Relaxed crystal structures

Y6Al2N (Fm-3m), relaxed in r2SCAN+rVV10:
{"group": "Fm-3m", "cell": {"a": 9.571}, "sites": [["Y", "24e", 0.245, 0, 0], ["Al", "8c", 0.25, 0.25, 0.25], ["N", "4a", 0, 0, 0]]}

Sr2YN2 (R-3m), relaxed in r2SCAN+rVV10:
{"group": "R-3m", "cell": {"a": 3.617, "c": 29.435}, "sites": [["Y", "3a", 0, 0, 0], ["N", "6c", 0, 0, 0.3802], ["Sr", "6c", 0, 0, 0.2385]]}

CsY18N18 (P4/mmm), relaxed in r2SCAN+rVV10:
{"group": "P4/mmm", "cell": {"a": 4.861, "c": 26.489}, "sites": [["Cs", "1b", 0, 0, 0.5], ["N", "1a", 0, 0, 0], ["N", "1c", 0.5, 0.5, 0], ["Y", "2f", 0, 0.5, 0], ["Y", "2g", 0, 0, 0.092], ["Y", "2h", 0.5, 0.5, 0.0921], ["N", "4i", 0, 0.5, 0.0927], ["N", "2g", 0, 0, 0.1854], ["N", "2h", 0.5, 0.5, 0.1848], ["Y", "4i", 0, 0.5, 0.1842], ["Y", "2g", 0, 0, 0.2766], ["Y", "2h", 0.5, 0.5, 0.2766], ["N", "4i", 0, 0.5, 0.2784], ["N", "2g", 0, 0, 0.3686], ["N", "2h", 0.5, 0.5, 0.3655], ["Y", "4i", 0, 0.5, 0.3666]]}

CsY3N3 (I4/mmm), no spin, relaxed in r2SCAN+rVV10:
{"group": "I4/mmm", "cell": {"a": 4.82, "c": 33.129}, "sites": [["Y", "2a", 0, 0, 0], ["Y", "2b", 0, 0, 0.5], ["N", "4c", 0, 0.5, 0], ["N", "4e", 0, 0, 0.0724], ["N", "4e", 0, 0, 0.4291], ["Y", "8g", 0, 0.5, 0.0724], ["Cs", "4e", 0, 0, 0.1839]]}

CsY36N36 (P4/mmm), relaxed in r2SCAN+rVV10:
{"group": "P4/mmm", "cell": {"a": 6.871, "c": 26.227}, "sites": [["Cs", "1b", 0, 0, 0.5], ["N", "1a", 0, 0, 0], ["N", "1c", 0.5, 0.5, 0], ["N", "2f", 0, 0.5, 0], ["Y", "4j", 0.25, 0.25, 0], ["Y", "2g", 0, 0, 0.093], ["Y", "2h", 0.5, 0.5, 0.093], ["Y", "4i", 0, 0.5, 0.093], ["N", "8r", 0.2499, 0.2499, 0.0936], ["N", "2g", 0, 0, 0.1873], ["N", "2h", 0.5, 0.5, 0.1868], ["N", "4i", 0, 0.5, 0.1869], ["Y", "8r", 0.2499, 0.2499, 0.1861], ["Y", "2g", 0, 0, 0.2796], ["Y", "2h", 0.5, 0.5, 0.2791], ["Y", "4i", 0, 0.5, 0.2794], ["N", "8r", 0.2495, 0.2495, 0.2813], ["N", "2g", 0, 0, 0.3732], ["N", "2h", 0.5, 0.5, 0.3691], ["N", "4i", 0, 0.5, 0.3699], ["Y", "8r", 0.2515, 0.2515, 0.3704]]}

CsY18N18 (Cmmm), no spin, relaxed in r2SCAN+rVV10:
{"group": "Cmmm", "cell": {"a": 6.868, "b": 6.878, "c": 26.399}, "sites": [["Cs", "2d", 0, 0, 0.5], ["N", "4g", 0.2499, 0, 0], ["Y", "4i", 0, 0.25, 0], ["Y", "8o", 0.25, 0, 0.0924], ["N", "8n", 0, 0.2502, 0.093], ["N", "8o", 0.2496, 0, 0.1858], ["Y", "8n", 0, 0.25, 0.1848], ["Y", "8o", 0.2498, 0, 0.2775], ["N", "8n", 0, 0.2512, 0.2795], ["N", "8o", 0.2462, 0, 0.3683], ["Y", "8n", 0, 0.251, 0.3677]]}

CsY30N30 (Fmmm), relaxed in r2SCAN+rVV10:
{"group": "Fmmm", "cell": {"a": 4.863, "b": 14.583, "c": 57.454}, "sites": [["Cs", "4a", 0, 0, 0], ["N", "8i", 0, 0, 0.0586], ["N", "16m", 0, 0.3335, 0.0601], ["Y", "8i", 0, 0, 0.4401], ["Y", "16m", 0, 0.1676, 0.0596], ["Y", "8i", 0, 0, 0.1012], ["Y", "16m", 0, 0.3333, 0.1012], ["N", "8i", 0, 0, 0.3997], ["N", "16m", 0, 0.1663, 0.1003], ["N", "8i", 0, 0, 0.1432], ["N", "16m", 0, 0.3333, 0.1434], ["Y", "8i", 0, 0, 0.3561], ["Y", "16m", 0, 0.1667, 0.1438], ["Y", "8i", 0, 0, 0.1863], ["Y", "16m", 0, 0.3333, 0.1863], ["N", "8i", 0, 0, 0.3141], ["N", "16m", 0, 0.1666, 0.1859], ["N", "8i", 0, 0, 0.2286], ["N", "16m", 0, 0.3333, 0.2287], ["Y", "8i", 0, 0, 0.2712], ["Y", "16m", 0, 0.1667, 0.2288]]}

CsY30N30 (Fmmm), relaxed in PBEsol:
{"group": "Fmmm", "cell": {"a": 4.837, "b": 14.504, "c": 57.079}, "sites": [["Cs", "4a", 0, 0, 0], ["N", "8i", 0, 0, 0.0583], ["N", "16m", 0, 0.3335, 0.0599], ["Y", "8i", 0, 0, 0.44], ["Y", "16m", 0, 0.1674, 0.0598], ["Y", "8i", 0, 0, 0.1013], ["Y", "16m", 0, 0.3333, 0.1013], ["N", "8i", 0, 0, 0.3999], ["N", "16m", 0, 0.1663, 0.1002], ["N", "8i", 0, 0, 0.1431], ["N", "16m", 0, 0.3333, 0.1433], ["Y", "8i", 0, 0, 0.3561], ["Y", "16m", 0, 0.1667, 0.1439], ["Y", "8i", 0, 0, 0.1864], ["Y", "16m", 0, 0.3333, 0.1863], ["N", "8i", 0, 0, 0.3142], ["N", "16m", 0, 0.1666, 0.1859], ["N", "8i", 0, 0, 0.2286], ["N", "16m", 0, 0.3333, 0.2286], ["Y", "8i", 0, 0, 0.2712], ["Y", "16m", 0, 0.1667, 0.2288]]}

Y7N3Te6 (P-31m), relaxed in r2SCAN+rVV10:
{"group": "P-31m", "cell": {"a": 6.701, "c": 10.376}, "sites": [["N", "1a", 0, 0, 0], ["N", "2c", "1/3", "2/3", 0], ["Y", "6k", 0.3311, 0, 0.1267], ["Te", "6k", 0.655, 0, 0.3198], ["Y", "1b", 0, 0, 0.5]]}

CsY30N30 (C2/m), relaxed in r2SCAN+rVV10:
{"group": "C2/m", "cell": {"a": 26.6, "b": 4.862, "c": 14.405, "beta": 99.19}, "sites": [["Cs", "2a", 0, 0, 0], ["N", "4i", 0.0912, 0, 0.9277], ["Y", "4i", 0.5885, 0, 0.929], ["N", "4i", 0.0549, 0, 0.1818], ["Y", "4i", 0.5531, 0, 0.1774], ["Y", "4i", 0.1286, 0, 0.097], ["N", "4i", 0.6256, 0, 0.0944], ["Y", "4i", 0.0321, 0, 0.7739], ["N", "4i", 0.5314, 0, 0.779], ["Y", "4i", 0.1637, 0, 0.868], ["N", "4i", 0.6624, 0, 0.8686], ["Y", "4i", 0.0982, 0, 0.3288], ["N", "4i", 0.5972, 0, 0.3271], ["N", "4i", 0.2118, 0, 0.0337], ["Y", "4i", 0.711, 0, 0.0329], ["N", "4i", 0.179, 0, 0.26], ["Y", "4i", 0.6789, 0, 0.2607], ["N", "4i", 0.1133, 0, 0.7067], ["Y", "4i", 0.614, 0, 0.7071], ["N", "4i", 0.0152, 0, 0.3892], ["Y", "4i", 0.5161, 0, 0.3901], ["N", "4i", 0.2449, 0, 0.8058], ["Y", "4i", 0.7434, 0, 0.8057], ["Y", "4i", 0.0643, 0, 0.5498], ["N", "4i", 0.5642, 0, 0.5487], ["N", "4i", 0.1471, 0, 0.4874], ["Y", "4i", 0.646, 0, 0.4857], ["Y", "4i", 0.2259, 0, 0.42], ["N", "4i", 0.7252, 0, 0.4193], ["Y", "4i", 0.1935, 0, 0.6443], ["N", "4i", 0.693, 0, 0.6453]]}

CsY30N30 (C2/m), relaxed in r2SCAN+rVV10:
{"group": "C2/m", "cell": {"a": 10.995, "b": 4.862, "c": 35.379, "beta": 102.83}, "sites": [["Cs", "2a", 0, 0, 0], ["N", "4i", 0.7683, 0, 0.0333], ["Y", "4i", 0.2927, 0, 0.0387], ["Y", "4i", 0.6489, 0, 0.0776], ["N", "4i", 0.1495, 0, 0.0778], ["N", "4i", 0.4553, 0, 0.0971], ["Y", "4i", 0.9689, 0, 0.1037], ["Y", "4i", 0.2912, 0, 0.137], ["N", "4i", 0.7897, 0, 0.136], ["N", "4i", 0.1078, 0, 0.1661], ["Y", "4i", 0.6145, 0, 0.1699], ["Y", "4i", 0.9366, 0, 0.1999], ["N", "4i", 0.4369, 0, 0.199], ["N", "4i", 0.7559, 0, 0.2298], ["Y", "4i", 0.259, 0, 0.2321], ["Y", "4i", 0.5809, 0, 0.2636], ["N", "4i", 0.0806, 0, 0.2623], ["N", "4i", 0.4022, 0, 0.2935], ["Y", "4i", 0.904, 0, 0.2951], ["Y", "4i", 0.2261, 0, 0.3266], ["N", "4i", 0.7258, 0, 0.3256], ["N", "4i", 0.0479, 0, 0.3572], ["Y", "4i", 0.5488, 0, 0.3582], ["Y", "4i", 0.8712, 0, 0.3896], ["N", "4i", 0.371, 0, 0.389], ["N", "4i", 0.6933, 0, 0.4207], ["Y", "4i", 0.1938, 0, 0.4212], ["Y", "4i", 0.5162, 0, 0.4527], ["N", "4i", 0.0162, 0, 0.4524], ["N", "4i", 0.3386, 0, 0.4841], ["Y", "4i", 0.8388, 0, 0.4842]]}
